Relaxed crystal structures

AcNi2Al5 (Immm), relaxed in r2SCAN:
{"group": "Immm", "cell": {"a": 4.053, "b": 7.062, "c": 9.854}, "sites": [["Ac", "2a", 0, 0, 0], ["Ni", "4j", 0.5, 0, 0.2682], ["Al", "2d", 0.5, 0, 0.5], ["Al", "8l", 0, 0.1872, 0.3359]]}

CoNiAl6 (Pmc21), relaxed in r2SCAN:
{"group": "Pmc2_1", "cell": {"a": 7.256, "b": 4.698, "c": 6.669}, "sites": [["Ni", "2a", 0, 0.6932, 0.87], ["Co", "2b", 0.5, 0.8053, 0.1326], ["Al", "2a", 0, 0.1675, 0.0161], ["Al", "2b", 0.5, 0.3342, 0.9855], ["Al", "4c", 0.1917, 0.6293, 0.1713], ["Al", "4c", 0.3135, 0.8735, 0.8318]]}

CoCuAl6 (Pmc21), relaxed in r2SCAN:
{"group": "Pmc2_1", "cell": {"a": 7.368, "b": 4.789, "c": 6.62}, "sites": [["Cu", "2a", 0, 0.6974, 0.87], ["Co", "2b", 0.5, 0.8054, 0.1302], ["Al", "2a", 0, 0.1755, 0.0041], ["Al", "2b", 0.5, 0.3377, 0.9884], ["Al", "4c", 0.2017, 0.6205, 0.1733], ["Al", "4c", 0.3147, 0.889, 0.8318]]}

Ni3Al6Si (I4/mmm), relaxed in r2SCAN:
{"group": "I4/mmm", "cell": {"a": 8.353, "c": 8.087}, "sites": [["Ni", "4e", 0, 0, 0.3464], ["Ni", "8i", 0.3533, 0, 0], ["Si", "4d", 0, 0.5, 0.25], ["Al", "8j", 0.2527, 0.5, 0], ["Al", "16m", 0.1598, 0.1598, 0.1618]]}

Sc3NiAl5 (Imma), relaxed in r2SCAN:
{"group": "Imma", "cell": {"a": 5.31, "b": 15.605, "c": 7.404}, "sites": [["Ni", "4a", 0, 0, 0], ["Al", "8h", 0, 0.16, 0.0012], ["Al", "8g", 0.25, 0.0734, 0.25], ["Al", "4d", 0.25, 0.25, 0.75], ["Sc", "8h", 0, 0.0843, 0.6249], ["Sc", "4e", 0, 0.25, 0.3732]]}

Ti2NiAl3 (Cmcm), relaxed in r2SCAN:
{"group": "Cmcm", "cell": {"a": 5.121, "b": 8.465, "c": 8.17}, "sites": [["Ti", "8f", 0, 0.3368, 0.0673], ["Ni", "4c", 0, 0.8399, 0.25], ["Al", "4a", 0, 0, 0], ["Al", "8g", 0.2602, 0.096, 0.25]]}

Ti3NiAl5 (Imma), relaxed in r2SCAN:
{"group": "Imma", "cell": {"a": 5.117, "b": 14.981, "c": 7.109}, "sites": [["Ni", "4a", 0, 0, 0], ["Al", "8h", 0, 0.1603, 0.0032], ["Al", "8g", 0.25, 0.0697, 0.25], ["Al", "4d", 0.25, 0.25, 0.75], ["Ti", "8h", 0, 0.0864, 0.6208], ["Ti", "4e", 0, 0.25, 0.3752]]}

NiBe3Al2 (Cmcm), relaxed in r2SCAN:
{"group": "Cmcm", "cell": {"a": 4.386, "b": 7.805, "c": 7.249}, "sites": [["Al", "8f", 0, 0.3314, 0.0617], ["Ni", "4c", 0, 0.8294, 0.25], ["Be", "4a", 0, 0, 0], ["Be", "8g", 0.2477, 0.0813, 0.25]]}

Be2Al (P63/mmc), relaxed in r2SCAN:
{"group": "P6_3/mmc", "cell": {"a": 4.415, "c": 7.359}, "sites": [["Be", "2a", 0, 0, 0], ["Be", "6h", 0.1663, 0.3326, 0.25], ["Al", "4f", "1/3", "2/3", 0.5665]]}

NiBe3Al2 (Cmcm), relaxed in PBEsol:
{"group": "Cmcm", "cell": {"a": 4.381, "b": 7.798, "c": 7.248}, "sites": [["Al", "8f", 0, 0.3314, 0.0618], ["Ni", "4c", 0, 0.8293, 0.25], ["Be", "4a", 0, 0, 0], ["Be", "8g", 0.2472, 0.0811, 0.25]]}

NiBe3Al2 (P63/mmc), relaxed in PBEsol:
{"group": "P6_3/mmc", "cell": {"a": 4.333, "c": 7.641}, "sites": [["Al", "4f", "1/3", "2/3", 0.0622], ["Ni", "2a", 0, 0, 0], ["Be", "6h", 0.836, 0.672, 0.25]]}
